Relaxed surfaces of Sr5Ta4O15 (P-3m1)

Miller indices refer to the conventional cell with roughly a = 5.7 Å, c = 11.5 Å. A slab's termination, or an adsorbate's site, needn't be the most stable one. Unless it was free, the lattice is the bulk crystal's, which may come from another functional.

A (0001) slab (30 O, 10 Sr and 8 Ta atoms), relaxed in r2SCAN+rVV10 with the first 28 atoms held:
48
Lattice="5.6438 0 0 -2.8219 4.8877 0 0 0 36.9508" pbc="T T F"
Sr 0 0 12.736
O 2.822 0 12.736
O -1.411 2.444 12.736
O 1.411 2.444 12.736
Ta 2.822 1.629 13.943
O 1.395 0.805 14.954
O 4.249 0.805 14.954
O 2.822 3.277 14.954
Sr 0 3.258 15.283
Ta 0 0 16.398
O 0 1.655 17.233
O -1.388 4.06 17.233
O 1.388 4.06 17.233
Sr 2.822 1.629 17.772
Sr 0 3.258 19.179
O 1.434 0.828 19.718
O 4.21 0.828 19.718
O 2.822 3.232 19.718
Ta 0 0 20.552
Sr 2.822 1.629 21.667
O 0 1.611 21.997
O -1.427 4.082 21.997
O 1.427 4.082 21.997
Ta 0 3.258 23.008
Sr 0 0 24.215
O 2.822 0 24.215
O -1.411 2.444 24.215
O 1.411 2.444 24.215
Sr 0 3.258 8.051
O 1.421 0.821 8.203
O 4.222 0.821 8.203
O 2.822 3.246 8.203
Ta 0 0 9.032
Sr 2.822 1.629 10.084
O 0 1.634 10.489
O -1.406 4.07 10.489
O 1.406 4.07 10.489
Ta 0 3.258 11.543
Ta 2.822 1.629 25.408
O 1.415 0.817 26.462
O 4.228 0.817 26.462
O 2.822 3.253 26.462
Sr 0 3.258 26.866
Ta 0 0 27.919
O 0 1.641 28.748
O -1.401 4.067 28.748
O 1.401 4.067 28.748
Sr 2.822 1.629 28.899

A (01-11) slab (45 O, 15 Sr and 12 Ta atoms), relaxed in r2SCAN+rVV10 with the first 24 atoms held:
72
Lattice="5.6438 0 0 -2.8219 12.4765 0 0 0 28.39" pbc="T T F"
Sr 0 4.897 12.197
O 2.822 4.587 12.309
Sr 2.822 7.825 12.721
O -1.434 9.929 12.696
O 1.434 9.929 12.696
O 0 7.319 12.908
Ta 0 11.021 13.131
O 1.427 0.189 13.306
O 4.217 0.189 13.306
Ta 0 1.442 13.668
O 1.411 2.872 13.945
O 4.233 2.872 13.945
Ta 2.822 4.302 14.221
O 1.395 5.555 14.583
O 4.249 5.555 14.583
Ta 0 7.199 14.758
O 0 10.902 14.981
O -1.434 8.291 15.193
O 1.434 8.291 15.193
Sr 2.822 10.396 15.168
O 0 1.157 15.58
Sr 2.822 0.847 15.692
Sr 0 3.83 16.193
O 2.822 3.83 16.193
O 0 3.182 7.915
Sr 2.822 2.87 7.994
O -1.391 8.069 8.271
O 1.391 8.069 8.271
O 2.822 5.188 8.374
Sr 0 6.041 8.367
Ta 2.822 9.107 8.719
O -1.429 10.801 8.896
O 1.429 10.801 8.896
O 1.494 1.048 9.194
O 4.15 1.048 9.194
Ta 0 11.959 9.275
Ta 0 2.381 9.601
O 1.448 3.574 10.209
O 4.196 3.574 10.209
Ta 2.822 5.219 10.245
O 2.822 8.948 10.539
O -1.379 6.334 10.631
O 1.379 6.334 10.631
Sr 0 8.484 10.597
O 0 11.828 11.116
Sr 2.822 11.453 11.213
O 0 1.767 11.647
Sr 2.822 1.974 11.731
Sr 2.822 6.732 16.692
O 0 6.619 16.9
Sr 0 9.634 17.188
O -1.383 11.844 17.261
O 1.383 11.844 17.261
O 2.822 9.208 17.368
Ta 0 0.479 17.671
O 1.382 2.111 17.756
O 4.261 2.111 17.756
Ta 2.822 3.349 18.151
O 1.418 4.78 18.363
O 4.225 4.78 18.363
Ta 0 6.263 18.872
Ta 2.822 9.115 19.193
O -1.513 7.386 19.257
O 1.513 7.386 19.257
O 0 0.54 19.534
Sr 0 12.074 19.483
O -1.384 10.136 19.647
O 1.384 10.136 19.647
Sr 0 2.992 19.865
O 2.822 3.102 20.064
Sr 2.822 5.595 20.448
O 0 5.364 20.579

A (11-21) slab (60 O, 20 Sr and 16 Ta atoms), relaxed in r2SCAN+rVV10 with the first 42 atoms held:
96
Lattice="9.7754 0 0 4.8877 11.821 0 0 0 28.5523" pbc="T T F"
Ta 4.888 5.57 12.032
O 10.581 11.621 12.05
O 5.693 11.614 12.081
Sr 11.405 6.653 12.298
O 6.498 6.972 12.376
O 4.06 2.004 12.631
O 8.948 2.015 12.587
Ta 8.146 7.954 12.618
Sr 4.888 9.126 12.906
O 9.775 9.126 12.906
O 5.715 4.417 13.225
O 10.603 4.428 13.181
Ta 11.405 10.299 13.194
O 13.052 11.281 13.436
Sr 8.146 11.6 13.514
O 4.082 6.639 13.731
Ta 9.775 0.862 13.78
O 8.97 6.632 13.762
O 1.655 1.672 13.98
Sr 6.517 2.196 14.108
O 7.332 8.79 14.276
O 12.219 8.79 14.276
Sr 3.258 3.563 14.444
O 8.12 4.086 14.573
Ta 9.775 4.896 14.772
O 5.693 10.948 14.79
O 10.581 10.94 14.821
Sr 6.517 5.979 15.038
O 11.386 6.299 15.117
O 4.06 1.341 15.328
O 8.948 1.33 15.372
Ta 3.258 7.281 15.358
O 4.888 8.453 15.646
Sr 9.775 8.453 15.646
O 5.715 3.754 15.921
Ta 6.517 9.625 15.934
O 10.603 3.744 15.965
O 8.165 10.607 16.176
Sr 13.034 10.927 16.254
Ta 4.888 0.188 16.521
O 4.082 5.958 16.502
O 8.97 5.966 16.471
O 11.389 5.432 8.099
O 8.644 6.685 8.282
O 4.315 7.414 8.606
Sr 3.776 4.808 8.935
Ta 10.16 6.205 9.186
O 0.728 0.726 9.639
Sr 6.742 7.338 9.611
O 11.402 7.766 9.629
O 3.642 2.583 9.88
Ta 13.254 8.445 9.869
O 4.949 9.828 9.9
O 9.955 4.794 10.407
O 5.79 5.269 10.403
Sr 9.807 9.646 10.443
Ta 6.39 11.125 10.454
O 8.302 11.715 10.451
O 6.39 2.027 10.653
Sr 8.13 0.394 10.921
Ta 4.646 1.486 10.968
O 9.057 7.304 10.981
O 7.324 9.372 11.239
O 12.257 9.72 11.221
O 4.032 7.425 11.265
Sr 1.534 2.917 11.395
O 3.224 4.866 11.531
Sr 8.103 4.364 11.979
O 6.541 1.063 16.624
O 7.316 8.035 16.731
O 12.2 8.218 16.811
Sr 1.947 1.663 17.109
O 10.687 10.339 17.257
Sr 8.211 3.026 17.368
O 5.744 10.281 17.53
Ta 5.064 4.226 17.583
O 3.242 3.746 17.758
O 6.299 5.732 17.852
Sr 11.265 5.689 17.946
O 4.008 0.59 18.123
O 9.612 1.119 18.081
Ta 8.082 6.668 18.229
O 9.722 7.928 18.209
Sr 4.843 7.942 18.417
O 5.987 3.055 18.661
Ta 11.308 9.047 18.713
O 13.081 10.156 18.679
O 8.96 5.211 18.951
Sr 7.98 10.04 19.145
O 12.277 7.567 19.347
O 7.177 7.765 19.44
Ta 14.28 11.564 19.351
Sr 5.966 0.775 19.743
O 10.432 10.091 19.966
O 6.065 11.13 20.189
O 8.206 0.556 20.455

A (11-21) slab (90 O, 30 Sr and 24 Ta atoms), relaxed in r2SCAN+rVV10 with the first 42 atoms held:
144
Lattice="9.7754 0 0 4.8877 11.821 0 0 0 34.033" pbc="T T F"
Ta 9.775 4.896 14.772
O 5.693 10.948 14.79
O 10.581 10.94 14.821
Sr 6.517 5.979 15.038
O 11.386 6.299 15.117
O 4.06 1.341 15.328
O 8.948 1.33 15.372
Ta 3.258 7.281 15.358
O 4.888 8.453 15.646
Sr 9.775 8.453 15.646
O 5.715 3.754 15.921
Ta 6.517 9.625 15.934
O 10.603 3.744 15.965
O 8.165 10.607 16.176
Sr 13.034 10.927 16.254
Ta 4.888 0.188 16.521
O 4.082 5.958 16.502
O 8.97 5.966 16.471
O 6.543 0.999 16.72
Sr 1.629 1.522 16.848
O 7.332 8.116 17.016
O 12.219 8.116 17.016
Sr 8.146 2.889 17.184
O 3.232 3.412 17.313
Ta 4.888 4.223 17.512
O 10.581 10.274 17.53
O 5.693 10.266 17.562
Sr 11.405 5.305 17.778
O 6.498 5.625 17.857
O 4.06 0.657 18.112
O 8.948 0.667 18.068
Ta 8.146 6.607 18.098
Sr 4.888 7.779 18.387
O 9.775 7.779 18.387
O 5.715 3.07 18.705
O 10.603 3.081 18.661
Ta 11.405 8.951 18.675
O 13.052 9.933 18.916
Sr 8.146 10.253 18.995
O 4.082 5.292 19.212
O 8.97 5.284 19.243
Ta 4.888 11.336 19.261
O 11.364 5.406 8.151
O 8.725 6.824 8.331
O 4.303 7.45 8.672
Sr 3.779 4.853 8.894
Ta 10.148 6.149 9.274
Sr 6.726 7.347 9.558
O 3.638 2.568 9.713
O 11.455 7.638 9.82
O 0.743 0.757 9.882
O 4.952 9.875 9.915
Ta 13.258 8.458 9.977
O 9.753 4.652 10.334
O 8.33 11.623 10.262
O 5.794 5.305 10.396
Sr 9.798 9.564 10.374
Ta 6.433 11.069 10.509
O 6.353 1.988 10.617
Sr 8.141 0.367 10.815
Ta 4.566 1.449 10.833
O 9.08 7.197 11.038
O 12.207 9.818 11.133
O 7.359 9.247 11.167
Sr 1.546 2.965 11.364
O 3.175 5.024 11.355
O 4.137 7.55 11.402
Sr 7.825 4.074 11.722
Ta 4.841 5.565 12.027
O 10.439 11.624 12.048
O 5.927 11.392 12.248
O 9.02 1.919 12.421
O 3.821 1.983 12.405
Sr 11.377 6.728 12.473
O 6.54 6.827 12.463
Ta 8.139 7.882 12.595
O 9.836 9.1 12.799
O 5.548 4.179 13.015
Sr 4.941 9.156 13.095
O 10.771 4.5 13.221
Ta 11.362 10.351 13.179
O 13.054 11.29 13.343
O 4.086 6.441 13.742
Sr 8.145 11.585 13.656
Ta 9.784 0.847 13.817
O 9.01 6.687 13.784
O 1.629 1.683 13.976
O 12.274 8.741 14.01
O 7.339 8.925 14.087
O 8.125 4.104 14.344
Sr 6.454 2.144 14.351
Sr 3.2 3.588 14.669
O 1.655 0.375 19.253
O 12.192 7.438 19.602
O 7.277 7.51 19.554
Sr 6.558 0.793 19.837
Sr 3.218 2.26 19.952
O 8.136 2.724 20.081
O 5.699 9.635 20.161
O 10.618 9.802 20.172
Ta 9.792 3.552 20.357
O 11.405 4.944 20.502
Sr 6.554 4.692 20.614
O 8.857 0.002 20.788
Ta 3.252 5.949 20.905
O 3.986 0.013 20.964
O 4.853 7.186 20.998
Sr 9.745 7.043 21.168
O 5.47 2.38 21.381
Ta 6.536 8.297 21.415
O 8.222 9.225 21.418
O 10.696 2.422 21.572
Sr 13.035 9.505 21.678
O 8.95 4.66 21.816
O 4.002 4.669 22.081
Ta 9.775 10.538 22.061
O 7.32 6.707 22.18
O 12.188 6.913 22.3
O 11.414 11.419 22.362
Sr 2.076 0.385 22.676
O 10.627 8.857 22.69
Sr 8.306 1.587 22.863
O 5.804 8.934 23.01
Ta 5.068 2.883 23.098
O 6.334 4.389 23.238
O 3.282 2.451 23.507
Sr 11.338 4.287 23.486
O 4.846 11.571 23.597
Ta 8.121 5.284 23.669
O 9.754 6.493 23.716
O 8.853 10.866 23.671
Sr 4.88 6.588 23.932
O 6.066 1.736 24.129
O 13.081 8.801 24.117
Ta 11.337 7.666 24.19
O 8.969 3.789 24.33
O 12.324 6.207 24.838
Sr 7.998 8.641 24.769
Ta 4.521 10.182 24.823
O 7.206 6.338 24.909
Sr 10.897 11.268 25.127
O 10.463 8.718 25.435
O 6.006 9.623 25.726
O 13.112 11.014 25.909

A (01-11) slab (90 O, 30 Sr and 24 Ta atoms), relaxed in r2SCAN+rVV10 with the first 52 atoms held:
144
Lattice="5.6438 0 0 0 24.9529 0 0 0 28.891" pbc="T T F"
O 0 1.915 12.197
Sr 2.822 1.915 12.197
Sr 0 14.391 12.197
O 2.822 14.391 12.197
Sr 0 4.897 12.698
Sr 2.822 17.373 12.698
O 2.822 4.587 12.81
O 0 17.063 12.81
Sr 2.822 7.825 13.222
O 1.434 9.929 13.197
O 4.21 9.929 13.197
Sr 0 20.301 13.222
O 1.388 22.406 13.197
O 4.256 22.406 13.197
O 0 7.319 13.409
O 2.822 19.795 13.409
Ta 0 11.021 13.632
Ta 2.822 23.498 13.632
O 1.427 0.189 13.807
O 4.217 0.189 13.807
O 1.395 12.666 13.807
O 4.249 12.666 13.807
Ta 0 1.442 14.169
Ta 2.822 13.919 14.169
O 1.411 2.872 14.446
O 4.233 2.872 14.446
O 1.411 15.349 14.446
O 4.233 15.349 14.446
Ta 2.822 4.302 14.722
Ta 0 16.778 14.722
O 1.395 5.555 15.084
O 4.249 5.555 15.084
O 1.427 18.032 15.084
O 4.217 18.032 15.084
Ta 0 7.199 15.259
Ta 2.822 19.676 15.259
O 0 10.902 15.482
O 2.822 23.379 15.482
O 1.434 8.291 15.694
O 4.21 8.291 15.694
Sr 2.822 10.396 15.669
O 1.388 20.768 15.694
O 4.256 20.768 15.694
Sr 0 22.873 15.669
O 0 1.157 16.081
O 2.822 13.634 16.081
Sr 2.822 0.847 16.193
Sr 0 13.324 16.193
Sr 0 3.83 16.694
O 2.822 3.83 16.694
O 0 16.306 16.694
Sr 2.822 16.306 16.694
O 2.822 0.364 7.813
Sr 0 0.129 7.944
O 0 2.638 8.324
O 2.822 15.627 8.405
Sr 2.822 2.729 8.52
Sr 0 15.379 8.517
O 2.822 5.2 8.839
O 1.391 8.108 8.755
O 4.253 8.108 8.755
O 1.439 20.523 8.761
O 4.205 20.523 8.761
Sr 0 6.14 8.867
O 0 17.689 8.888
Sr 2.822 18.534 8.907
O 1.311 23.291 9.136
O 4.333 23.291 9.136
Ta 2.822 9.144 9.212
Ta 0 21.548 9.197
O 1.434 10.824 9.37
O 4.21 10.824 9.37
Ta 2.822 24.413 9.519
Ta 0 11.969 9.774
O 1.326 13.531 9.763
O 4.318 13.531 9.763
O 1.401 0.956 10.021
O 4.243 0.956 10.021
Ta 2.822 14.894 10.118
Ta 0 2.381 10.237
O 1.442 3.627 10.628
O 4.201 3.627 10.628
Ta 2.822 5.249 10.702
O 1.371 16.08 10.685
O 4.272 16.08 10.685
Ta 0 17.726 10.763
O 2.822 8.976 11.033
O 0 21.475 11.024
O 1.379 6.362 11.113
O 4.265 6.362 11.113
Sr 0 8.514 11.126
O 1.439 18.841 11.151
O 4.205 18.841 11.151
Sr 2.822 21.031 11.182
O 2.822 24.083 11.491
O 0 11.786 11.611
Sr 2.822 11.459 11.712
Sr 0 23.946 11.696
Sr 2.822 6.762 17.179
Sr 0 19.227 17.195
O 0 6.434 17.28
O 2.822 19.09 17.4
Sr 2.822 22.143 17.709
O 1.439 24.333 17.74
O 4.205 24.333 17.74
Sr 0 9.707 17.765
O 1.379 11.859 17.778
O 4.265 11.859 17.778
O 2.822 9.244 17.858
O 0 21.699 17.867
Ta 0 0.494 18.128
O 1.371 2.141 18.206
O 4.272 2.141 18.206
Ta 2.822 12.972 18.189
O 1.442 14.594 18.263
O 4.201 14.594 18.263
Ta 0 15.84 18.654
Ta 2.822 3.327 18.773
O 1.401 17.265 18.87
O 4.243 17.265 18.87
O 1.326 4.69 19.128
O 4.318 4.69 19.128
Ta 0 6.252 19.117
Ta 2.822 18.761 19.372
O 1.434 7.396 19.521
O 4.21 7.396 19.521
Ta 2.822 9.077 19.679
Ta 0 21.626 19.694
O 1.311 19.883 19.755
O 4.333 19.883 19.755
O 0 0.531 20.003
Sr 0 12.081 20.024
Sr 2.822 24.64 19.984
O 1.391 10.113 20.136
O 4.253 10.113 20.136
O 2.822 13.02 20.052
O 1.439 22.651 20.13
O 4.205 22.651 20.13
Sr 0 2.842 20.374
Sr 2.822 15.492 20.371
O 2.822 2.594 20.486
O 0 15.583 20.567
Sr 0 18.092 20.947
O 2.822 17.857 21.078

A (11-20) slab (60 O, 20 Sr and 16 Ta atoms), relaxed in r2SCAN+rVV10 with the first 38 atoms held:
96
Lattice="9.7754 0 0 0 11.4792 0 0 0 26.7329" pbc="T T F"
Sr 0 0 11.956
O 4.888 0 11.956
Ta 6.517 1.207 11.956
O 8.165 2.218 11.956
Sr 3.258 2.548 11.956
Ta 0 3.663 11.956
O 1.655 4.497 11.956
Sr 6.517 5.036 11.956
Sr 3.258 6.443 11.956
O 8.12 6.982 11.956
Ta 0 7.817 11.956
Sr 6.517 8.932 11.956
O 1.611 9.261 11.956
Ta 3.258 10.272 11.956
O 4.06 4.497 13.344
O 5.715 6.982 13.344
O 2.444 0 13.366
O 7.332 0 13.366
O 0.805 2.218 13.35
O 5.693 2.218 13.383
O 8.948 4.497 13.389
O 0.828 6.982 13.389
O 4.082 9.261 13.383
O 8.97 9.261 13.35
O 0 0 14.777
Sr 4.888 0 14.777
Ta 1.629 1.207 14.777
O 3.277 2.218 14.777
Sr 8.146 2.548 14.777
Ta 4.888 3.663 14.777
O 6.543 4.497 14.777
Sr 1.629 5.036 14.777
Sr 8.146 6.443 14.777
O 3.232 6.982 14.777
Ta 4.888 7.817 14.777
Sr 1.629 8.932 14.777
O 6.498 9.261 14.777
Ta 8.146 10.272 14.777
O 3.633 4.358 7.707
O 5.976 7.076 7.829
O 7.272 0.082 8.074
O 8.979 8.862 8.101
O 0.749 2.701 8.237
O 6.419 4.015 8.628
O 3.454 1.829 8.845
O 3.16 7.319 8.808
Ta 4.644 3.543 8.936
Ta 8.122 10.207 9.049
O 0.194 11.46 9.041
Sr 8.072 2.312 9.056
Sr 1.797 5.097 9.065
Sr 7.97 6.613 9.101
Ta 4.959 7.754 9.14
Ta 1.544 1.359 9.188
Sr 1.464 9.077 9.285
Sr 5.065 11.419 9.343
O 6.428 9.233 9.358
O 3.928 4.438 10.409
O 8.956 4.405 10.425
O 0.79 7.002 10.438
O 2.528 11.368 10.421
O 5.656 2.161 10.486
O 4.094 9.213 10.527
O 5.584 6.755 10.56
O 8.996 9.346 10.712
O 7.394 11.466 10.676
O 1.007 2.116 10.797
O 5.894 2.116 15.935
O 4.109 9.346 16.021
O 2.506 11.466 16.057
O 0.769 2.161 16.247
O 0.696 6.755 16.173
O 8.982 9.213 16.206
O 4.069 4.405 16.308
O 8.816 4.438 16.324
O 5.677 7.002 16.295
O 7.416 11.368 16.312
Sr 6.352 9.077 17.448
O 1.54 9.233 17.375
Sr 0.178 11.419 17.39
Ta 6.432 1.359 17.545
Sr 3.082 6.613 17.632
Ta 0.071 7.754 17.593
Sr 3.185 2.312 17.677
Sr 6.684 5.097 17.668
Ta 3.234 10.207 17.684
O 5.082 11.46 17.692
Ta 9.532 3.543 17.797
O 8.341 1.829 17.888
O 8.048 7.319 17.925
O 1.531 4.015 18.105
O 5.637 2.701 18.496
O 4.091 8.862 18.632
O 2.384 0.082 18.659
O 1.089 7.076 18.904
O 8.52 4.358 19.026

A (10-10) slab (45 O, 15 Sr and 12 Ta atoms), relaxed in r2SCAN+rVV10 with the first 26 atoms held:
72
Lattice="5.6438 0 0 0 11.4792 0 0 0 30.063" pbc="T T F"
O 1.411 0 12.588
O 4.233 0 12.588
Ta 2.822 1.207 13.402
O 0 4.497 13.376
Sr 2.822 5.036 13.402
Sr 2.822 8.932 13.402
O 0 9.261 13.421
O 1.395 2.218 14.226
O 4.249 2.218 14.226
O 1.434 6.982 14.204
O 4.21 6.982 14.204
Sr 0 0 15.032
O 2.822 0 15.032
Ta 0 3.663 15.032
Ta 0 7.817 15.032
O 1.395 9.261 15.837
O 4.249 9.261 15.837
O 1.434 4.497 15.859
O 4.21 4.497 15.859
O 0 2.218 16.642
Sr 2.822 2.548 16.661
Sr 2.822 6.443 16.661
O 0 6.982 16.687
Ta 2.822 10.272 16.661
O 1.411 0 17.475
O 4.233 0 17.475
O 5.614 11.433 7.378
O 2.552 4.467 8.321
Sr 0.024 9.089 8.513
Ta 0.216 1.171 8.674
Sr 5.619 5.083 8.679
O 2.597 9.43 8.796
O 1.95 1.784 9.042
O 4.627 2.527 8.989
O 4.209 7.075 9
O 1.19 7.045 9.418
Ta 2.8 3.584 9.868
Ta 2.797 7.852 9.923
O 5.622 0.096 10.187
Sr 2.887 11.279 10.31
O 1.282 4.251 10.73
O 4.167 4.503 10.778
O 4.369 9.231 10.87
O 1.495 9.275 11.123
O 2.898 2.17 11.718
Sr 5.558 6.513 11.706
O 2.965 7.053 11.687
Sr 5.545 2.583 11.832
Ta 0.032 10.226 11.824
Ta 0.032 1.254 18.239
Sr 5.545 8.896 18.231
O 2.898 9.309 18.345
O 2.965 4.426 18.376
Sr 5.558 4.966 18.357
O 1.495 2.204 18.94
O 4.369 2.248 19.193
O 4.167 6.977 19.285
O 1.282 7.228 19.333
Sr 2.887 0.2 19.753
O 5.622 11.383 19.876
Ta 2.797 3.627 20.14
Ta 2.8 7.896 20.195
O 1.19 4.434 20.645
O 1.95 9.695 21.021
O 4.209 4.405 21.063
O 4.627 8.953 21.074
O 2.597 2.049 21.267
Sr 5.619 6.396 21.384
Ta 0.216 10.308 21.389
Sr 0.024 2.39 21.551
O 2.552 7.012 21.742
O 5.614 0.047 22.685

A (21-30) slab (90 O, 30 Sr and 24 Ta atoms), relaxed in r2SCAN+rVV10 with the first 64 atoms held:
144
Lattice="11.4792 0 0 0 14.9321 0 0 0 28.0484" pbc="T T F"
O 2.218 5.345 11.741
O 6.982 5.316 11.708
Sr 2.548 12.799 11.727
Sr 6.443 12.799 11.727
Ta 10.272 12.799 11.727
O 0 3.733 12.035
O 0 11.199 12.035
O 9.261 2.121 12.329
Ta 1.207 9.599 12.343
Sr 5.036 9.599 12.343
Sr 8.932 9.599 12.343
O 4.497 2.15 12.363
O 2.218 0.539 12.634
O 6.982 8.025 12.646
O 6.982 0.525 12.676
O 2.218 7.981 12.655
Sr 0 6.399 12.959
Ta 3.663 6.399 12.959
Ta 7.817 6.399 12.959
O 0 13.866 12.959
O 4.497 12.274 13.242
O 4.497 4.774 13.272
O 9.261 4.818 13.263
O 9.261 12.26 13.284
Sr 2.548 3.2 13.575
Sr 6.443 3.2 13.575
Ta 10.272 3.2 13.575
O 6.982 10.649 13.555
O 2.218 10.678 13.589
O 0 1.6 13.883
O 0 9.066 13.883
Ta 1.207 0 14.191
Sr 5.036 0 14.191
Sr 8.932 0 14.191
O 4.497 7.483 14.21
O 9.261 7.454 14.177
O 2.218 5.872 14.481
O 6.982 5.858 14.523
O 2.218 13.314 14.502
O 6.982 13.358 14.493
O 0 4.266 14.806
Sr 0 11.732 14.806
Ta 3.663 11.732 14.806
Ta 7.817 11.732 14.806
O 4.497 2.675 15.089
O 9.261 2.66 15.132
O 4.497 10.107 15.119
O 9.261 10.151 15.111
O 6.982 1.049 15.402
O 2.218 1.079 15.436
Sr 2.548 8.533 15.422
Sr 6.443 8.533 15.422
Ta 10.272 8.533 15.422
O 0 6.933 15.73
O 0 14.399 15.73
Ta 1.207 5.333 16.038
Sr 5.036 5.333 16.038
Sr 8.932 5.333 16.038
O 9.261 12.787 16.024
O 4.497 12.816 16.058
O 2.218 3.715 16.349
O 6.982 3.759 16.341
O 2.218 11.205 16.328
O 6.982 11.191 16.371
O 11.373 14.07 7.584
O 4.294 11.807 7.733
O 7.037 9.415 8.209
O 1.745 11.729 8.601
O 7.361 12.322 8.626
O 0.046 7.984 8.678
Ta 1.178 13.542 8.728
Sr 5.096 13.886 8.797
Sr 9.091 14.116 8.768
O 8.764 6.396 9.033
O 4.089 9.043 9.035
Ta 3.587 10.828 9.07
O 2.554 4.946 9.217
Ta 7.818 10.629 9.267
O 2.528 14.671 9.298
Sr 11.395 10.267 9.444
O 4.499 1.826 9.595
O 9.357 1.471 9.816
Ta 10.16 7.332 9.804
Sr 2.343 7.476 9.803
Sr 6.645 7.647 9.823
O 9.213 9.132 9.788
O 7.015 14.816 9.869
O 11.327 5.572 10.103
O 9.494 11.796 10.235
O 0.204 13.494 10.319
O 4.438 11.736 10.445
Ta 1.347 4.359 10.451
Sr 4.971 4.092 10.615
Sr 9.014 4.25 10.559
O 1.979 2.52 10.702
O 2.178 10.145 10.73
O 7.005 2.793 10.819
O 6.888 10.365 10.843
Ta 7.814 1.134 11.023
Ta 3.625 1.157 11.024
O 0.008 8.473 11.244
Sr 11.353 1.128 11.268
O 4.448 6.938 11.321
O 4.413 14.401 11.267
O 9.216 14.324 11.446
O 9.346 6.935 11.602
Sr 0.138 1.875 16.734
Ta 7.842 2.093 16.657
O 0.02 9.541 16.706
Ta 3.697 2.146 16.775
O 9.272 0.631 16.895
O 4.506 0.489 17.013
O 9.304 7.948 17.045
O 6.974 6.573 17.125
Sr 6.612 14.102 17.144
O 4.39 8.082 17.154
O 2.089 6.461 17.314
Ta 10.154 13.931 17.47
Sr 2.336 14.189 17.516
O 11.34 4.878 17.589
Sr 9.009 10.854 17.763
O 11.334 12.02 17.818
O 4.448 3.548 17.879
Sr 5.059 10.549 17.893
Ta 1.37 10.892 17.928
O 2.259 1.804 18.051
O 6.967 1.585 18.183
Sr 0.039 7.578 18.187
O 8.998 3.5 18.265
O 0.05 14.774 18.362
Ta 7.787 7.33 18.597
O 1.849 9.071 18.643
O 7.315 9.129 18.641
O 8.796 13.244 18.55
Ta 3.471 7.862 18.801
O 2.605 11.885 18.808
Sr 6.486 3.935 18.956
Sr 2.347 4.13 19.059
Ta 10.242 4.619 19.071
O 9.594 6.403 19.246
O 3.435 6.244 19.673
O 4.424 9.067 19.712
O 6.969 6.254 19.803
O 11.473 4.032 20.231

A (20-23) slab (75 O, 25 Sr and 20 Ta atoms), relaxed in r2SCAN+rVV10 with the first 42 atoms held:
120
Lattice="5.6438 0 0 2.8219 27.2414 0 0 0 25.7555" pbc="T T F"
O 1.427 9.347 11.333
O 4.217 9.347 11.333
O 2.822 22.982 11.31
Ta 5.644 5.149 11.541
Sr 2.822 14.228 11.54
Sr 5.644 23.25 11.503
O 1.434 1.068 11.819
O 4.21 1.068 11.819
O 2.822 11.725 11.844
O 5.644 14.668 11.852
O 4.256 25.324 11.877
O 7.032 25.324 11.877
Sr 2.822 3.143 12.193
Sr 5.644 12.165 12.156
Ta 2.822 21.243 12.154
O 5.644 3.41 12.386
O 4.249 17.046 12.362
O 7.039 17.046 12.362
Ta 2.822 10.13 12.79
O 1.411 5.728 12.878
O 4.233 5.728 12.878
O 2.822 19.349 12.878
Sr 5.644 19.349 12.878
Ta 5.644 1.326 12.966
O 2.822 8.046 13.37
O 4.249 21.652 13.393
O 7.039 21.652 13.393
Sr 5.644 8.314 13.562
Ta 2.822 17.455 13.601
Sr 5.644 26.533 13.6
O 1.388 10.388 13.936
O 4.256 10.388 13.936
O 1.388 13.374 13.879
O 4.256 13.374 13.879
O 5.644 24.03 13.903
O 2.822 26.973 13.912
Ta 2.822 6.307 14.214
Sr 2.822 24.47 14.215
Sr 5.644 15.448 14.253
O 1.395 2.11 14.422
O 4.249 2.11 14.422
O 2.822 15.715 14.445
O 5.837 23.758 6.63
O 4.847 13.176 7.164
O 2.169 4.833 7.551
O 4.676 3.609 7.991
O 6.054 26.483 7.972
Ta 5.811 24.642 8.15
Sr 5.821 5.909 8.181
Sr 3.084 14.591 8.161
Sr 4.902 1.169 8.275
O 5.101 21.05 8.276
Ta 5.572 12.399 8.643
O 7.516 19.627 8.697
Sr 2.996 22.004 8.715
Ta 3.061 3.938 8.856
O 1.417 8.168 8.917
O 4.28 7.89 8.956
O 5.413 10.537 8.953
O 1.723 12.777 8.978
O 2.686 2.138 9.178
O 7.205 24.023 9.291
O 4.331 24.181 9.295
Sr 2.78 10.321 9.469
Ta 5.918 20.013 9.519
O 4.238 15.953 9.715
O 2.898 26.628 9.703
O 7.186 15.851 9.798
O 4.48 13.065 9.939
Ta 5.605 8.698 9.98
O 1.409 4.74 10.243
O 4.114 4.878 10.285
Sr 2.95 18.058 10.273
O 5.564 18.269 10.283
Sr 5.465 27.109 10.329
Ta 2.822 25.061 10.68
Ta 5.694 16.234 10.847
O 4.008 20.508 10.756
Sr 2.785 7.089 10.879
O 5.699 7.04 11.034
O 6.77 20.915 10.953
O 2.767 4.417 14.721
O 4.518 17.783 14.803
Sr 5.681 4.368 14.876
Ta 5.594 22.464 14.908
O 7.28 18.19 14.999
Ta 2.822 13.636 15.075
Sr 5.822 11.589 15.426
O 4.352 6.579 15.471
O 1.413 6.716 15.513
O 5.724 20.429 15.473
Sr 2.693 20.64 15.483
Ta 2.861 2.759 15.776
O 6.808 25.632 15.816
O 7.05 22.745 16.04
O 4.101 22.846 15.957
O 2.746 12.07 16.052
Ta 5.37 18.685 16.237
Sr 5.686 1.135 16.286
O 6.956 14.516 16.46
O 4.082 14.674 16.465
O 5.78 9.319 16.578
O 3.053 0.919 16.802
O 1.405 3.288 16.838
O 4.185 3.567 16.799
O 3.921 25.921 16.777
Ta 5.405 7.519 16.9
Sr 2.648 16.694 17.04
O 3.771 19.071 17.059
Ta 5.716 26.299 17.112
Sr 3.563 10.287 17.48
O 6.187 17.648 17.479
Sr 2.645 5.547 17.575
Ta 5.476 14.055 17.606
Sr 2.56 24.107 17.594
O 3.79 7.847 17.764
O 5.234 12.215 17.783
O 6.296 6.624 18.205
O 6.441 25.521 18.591
O 5.45 14.94 19.125
